Relaxed surfaces of Ta2NiAs (P21/m)

Miller indices refer to the conventional cell with roughly a = 5.2 Å, b = 3.6 Å, c = 7.1 Å, beta = 109.8°. A slab's termination, or an adsorbate's site, needn't be the most stable one. Unless it was free, the lattice is the bulk crystal's, which may come from another functional.

A (100) slab (4 As, 4 Ni and 8 Ta atoms), relaxed in RPBE:
16
Lattice="3.6277 0 0 0 7.1258 0 0 0 23.2115" pbc="T T F"
As 0.907 0.861 7.28
Ni 0.907 4.443 7.6
Ta 2.721 2.58 8.303
Ta 2.721 6.28 8.3
Ta 0.907 0.926 10.037
Ta 0.907 4.446 9.988
Ni 2.721 2.755 10.852
As 2.721 6.277 10.927
As 0.907 2.607 12.284
Ni 0.907 6.129 12.36
Ta 2.721 0.832 13.174
Ta 2.721 4.438 13.223
Ta 0.907 2.604 14.911
Ta 0.907 6.304 14.909
Ni 2.721 4.441 15.611
As 2.721 0.897 15.931

A (100) slab with CO2H added as an adsorbate (8 As, 1 C, 1 H, 8 Ni, 2 O and 16 Ta atoms), relaxed in RPBE with the first 16 atoms held:
36
Lattice="-7.2554 0 0 -3.6277 -7.1258 0 0 0 23.2115" pbc="T T F"
As -9.976 -6.265 6.03
As -6.348 -6.265 6.03
Ni -6.348 -2.682 6.35
Ni -2.721 -2.682 6.35
Ta -8.162 -4.545 7.053
Ta -4.535 -4.545 7.053
Ta -4.535 -0.846 7.05
Ta -0.907 -0.846 7.05
Ta -6.348 -2.68 8.738
Ta -2.721 -2.68 8.738
Ta -9.976 -6.2 8.787
Ta -6.348 -6.2 8.787
Ni -8.162 -4.371 9.602
Ni -4.535 -4.371 9.602
As -4.535 -0.849 9.677
As -0.907 -0.849 9.677
As -2.726 -4.464 11.021
As -6.345 -4.507 11.052
Ni -6.346 -0.955 11.1
Ni -2.72 -1.008 11.115
Ta -8.18 -6.275 11.887
Ta -4.519 -6.29 11.894
Ta -8.117 -2.67 11.975
Ta -4.574 -2.657 12.002
Ta -2.688 -4.583 13.621
Ta -2.731 -0.732 13.622
Ta -6.309 -4.403 13.725
Ta -6.359 -0.876 13.764
Ni -8.479 -2.706 14.431
Ni -4.251 -2.69 14.469
As -8.145 -6.202 14.664
As -4.536 -6.201 14.658
C -6.083 -3.049 15.475
O -6.818 -1.903 15.592
O -5.327 -3.269 16.622
H -5.468 -2.494 17.209

A (100) slab with CO2H added as an adsorbate (8 As, 1 C, 1 H, 8 Ni, 2 O and 16 Ta atoms), relaxed in RPBE with the first 16 atoms held:
36
Lattice="-7.2554 0 0 -3.6277 -7.1258 0 0 0 23.2115" pbc="T T F"
As -9.976 -6.265 6.03
As -6.348 -6.265 6.03
Ni -6.348 -2.682 6.35
Ni -2.721 -2.682 6.35
Ta -8.162 -4.545 7.053
Ta -4.535 -4.545 7.053
Ta -4.535 -0.846 7.05
Ta -0.907 -0.846 7.05
Ta -6.348 -2.68 8.738
Ta -2.721 -2.68 8.738
Ta -9.976 -6.2 8.787
Ta -6.348 -6.2 8.787
Ni -8.162 -4.371 9.602
Ni -4.535 -4.371 9.602
As -4.535 -0.849 9.677
As -0.907 -0.849 9.677
As -6.346 -4.451 11.04
As -2.721 -4.513 11.068
Ni -6.337 -0.995 11.124
Ni -2.731 -0.958 11.069
Ta -8.144 -6.278 11.892
Ta -4.568 -6.273 11.899
Ta -8.194 -2.669 11.954
Ta -4.463 -2.678 12.009
Ta -2.617 -0.906 13.639
Ta -6.42 -0.726 13.629
Ta -6.401 -4.589 13.658
Ta -2.665 -4.429 13.796
Ni -4.931 -2.622 14.386
Ni -7.836 -2.635 14.48
As -8.106 -6.357 14.634
As -4.56 -6.188 14.67
O -2.556 -3.896 15.893
C -8.806 -3.101 16.036
O -1.422 -2.658 17.31
H -7.896 -2.077 17.32

A (100) slab with CO2H added as an adsorbate (8 As, 1 C, 1 H, 8 Ni, 2 O and 16 Ta atoms), relaxed in RPBE with the first 16 atoms held:
36
Lattice="-7.2554 0 0 -3.6277 -7.1258 0 0 0 23.2115" pbc="T T F"
As -9.976 -6.265 6.03
As -6.348 -6.265 6.03
Ni -6.348 -2.682 6.35
Ni -2.721 -2.682 6.35
Ta -8.162 -4.545 7.053
Ta -4.535 -4.545 7.053
Ta -4.535 -0.846 7.05
Ta -0.907 -0.846 7.05
Ta -6.348 -2.68 8.738
Ta -2.721 -2.68 8.738
Ta -9.976 -6.2 8.787
Ta -6.348 -6.2 8.787
Ni -8.162 -4.371 9.602
Ni -4.535 -4.371 9.602
As -4.535 -0.849 9.677
As -0.907 -0.849 9.677
As -6.348 -4.447 11.031
As -2.721 -4.523 11.055
Ni -6.348 -1.009 11.124
Ni -2.721 -0.958 11.085
Ta -8.136 -6.282 11.895
Ta -4.561 -6.282 11.895
Ta -8.239 -2.661 11.992
Ta -4.458 -2.661 11.992
Ta -6.348 -4.688 13.631
Ta -6.348 -0.665 13.612
Ta -2.721 -4.377 13.755
Ta -2.721 -0.959 13.761
Ni -7.667 -2.673 14.354
Ni -5.03 -2.673 14.354
As -8.16 -6.24 14.661
As -4.537 -6.24 14.661
O -2.721 -3.841 15.866
O -2.721 -1.57 15.875
C -2.721 -2.706 16.45
H -2.721 -2.716 17.553

A (100) slab with CO2H added as an adsorbate (8 As, 1 C, 1 H, 8 Ni, 2 O and 16 Ta atoms), relaxed in RPBE with the first 16 atoms held:
36
Lattice="-7.2554 0 0 -3.6277 -7.1258 0 0 0 23.2115" pbc="T T F"
As -9.976 -6.265 6.03
As -6.348 -6.265 6.03
Ni -6.348 -2.682 6.35
Ni -2.721 -2.682 6.35
Ta -8.162 -4.545 7.053
Ta -4.535 -4.545 7.053
Ta -4.535 -0.846 7.05
Ta -0.907 -0.846 7.05
Ta -6.348 -2.68 8.738
Ta -2.721 -2.68 8.738
Ta -9.976 -6.2 8.787
Ta -6.348 -6.2 8.787
Ni -8.162 -4.371 9.602
Ni -4.535 -4.371 9.602
As -4.535 -0.849 9.677
As -0.907 -0.849 9.677
As -6.348 -4.45 11.035
As -2.724 -4.515 11.071
Ni -6.353 -1.006 11.122
Ni -2.719 -0.972 11.062
Ta -8.133 -6.284 11.89
Ta -4.56 -6.28 11.899
Ta -8.226 -2.677 12
Ta -4.492 -2.68 12.035
Ta -6.327 -4.601 13.647
Ta -2.727 -0.862 13.614
Ta -6.312 -0.705 13.616
Ta -2.749 -4.401 13.799
Ni -7.8 -2.609 14.372
Ni -5 -2.653 14.507
As -4.553 -6.28 14.659
As -8.116 -6.241 14.653
O -2.607 -3.877 15.885
O -4.51 -2.766 16.463
C -3.414 -3.323 16.726
H -3.079 -3.343 17.78

A (100) slab (8 As, 8 Ni and 16 Ta atoms), relaxed in RPBE with the first 16 atoms held:
32
Lattice="-7.2554 0 0 -3.6277 -7.1258 0 0 0 23.2115" pbc="T T F"
As -9.976 -6.265 6.03
As -6.348 -6.265 6.03
Ni -6.348 -2.682 6.35
Ni -2.721 -2.682 6.35
Ta -8.162 -4.545 7.053
Ta -4.535 -4.545 7.053
Ta -4.535 -0.846 7.05
Ta -0.907 -0.846 7.05
Ta -6.348 -2.68 8.738
Ta -2.721 -2.68 8.738
Ta -9.976 -6.2 8.787
Ta -6.348 -6.2 8.787
Ni -8.162 -4.371 9.602
Ni -4.535 -4.371 9.602
As -4.535 -0.849 9.677
As -0.907 -0.849 9.677
As -6.348 -4.483 11.037
As -2.721 -4.537 11.033
Ni -6.348 -1.016 11.132
Ni -2.721 -0.984 11.084
Ta -8.14 -6.3 11.924
Ta -4.556 -6.3 11.924
Ta -8.211 -2.686 11.989
Ta -4.486 -2.686 11.989
Ta -6.348 -0.726 13.648
Ta -6.348 -4.644 13.657
Ta -2.721 -4.444 13.662
Ta -2.721 -0.91 13.672
Ni -7.816 -2.686 14.371
Ni -4.881 -2.686 14.371
As -8.164 -6.239 14.699
As -4.533 -6.239 14.699

A (100) slab with CO2H added as an adsorbate (8 As, 1 C, 1 H, 8 Ni, 2 O and 16 Ta atoms), relaxed in RPBE with the first 16 atoms held:
36
Lattice="-7.2554 0 0 -3.6277 -7.1258 0 0 0 23.2115" pbc="T T F"
As -9.976 -6.265 6.03
As -6.348 -6.265 6.03
Ni -6.348 -2.682 6.35
Ni -2.721 -2.682 6.35
Ta -8.162 -4.545 7.053
Ta -4.535 -4.545 7.053
Ta -4.535 -0.846 7.05
Ta -0.907 -0.846 7.05
Ta -6.348 -2.68 8.738
Ta -2.721 -2.68 8.738
Ta -9.976 -6.2 8.787
Ta -6.348 -6.2 8.787
Ni -8.162 -4.371 9.602
Ni -4.535 -4.371 9.602
As -4.535 -0.849 9.677
As -0.907 -0.849 9.677
As -6.353 -4.467 11.023
As -2.718 -4.508 11.047
Ni -6.348 -1.009 11.113
Ni -2.719 -0.954 11.101
Ta -8.15 -6.288 11.905
Ta -4.549 -6.276 11.888
Ta -8.206 -2.66 12.002
Ta -4.49 -2.671 11.976
Ta -6.312 -4.579 13.626
Ta -6.354 -0.744 13.623
Ta -2.689 -4.412 13.716
Ta -2.724 -0.884 13.769
Ni -4.819 -2.718 14.439
Ni -7.892 -2.698 14.457
As -8.157 -6.21 14.671
As -4.517 -6.215 14.662
C -2.499 -3.103 15.501
O -3.158 -1.915 15.576
H -8.745 -4.227 16.661
O -1.889 -3.336 16.717
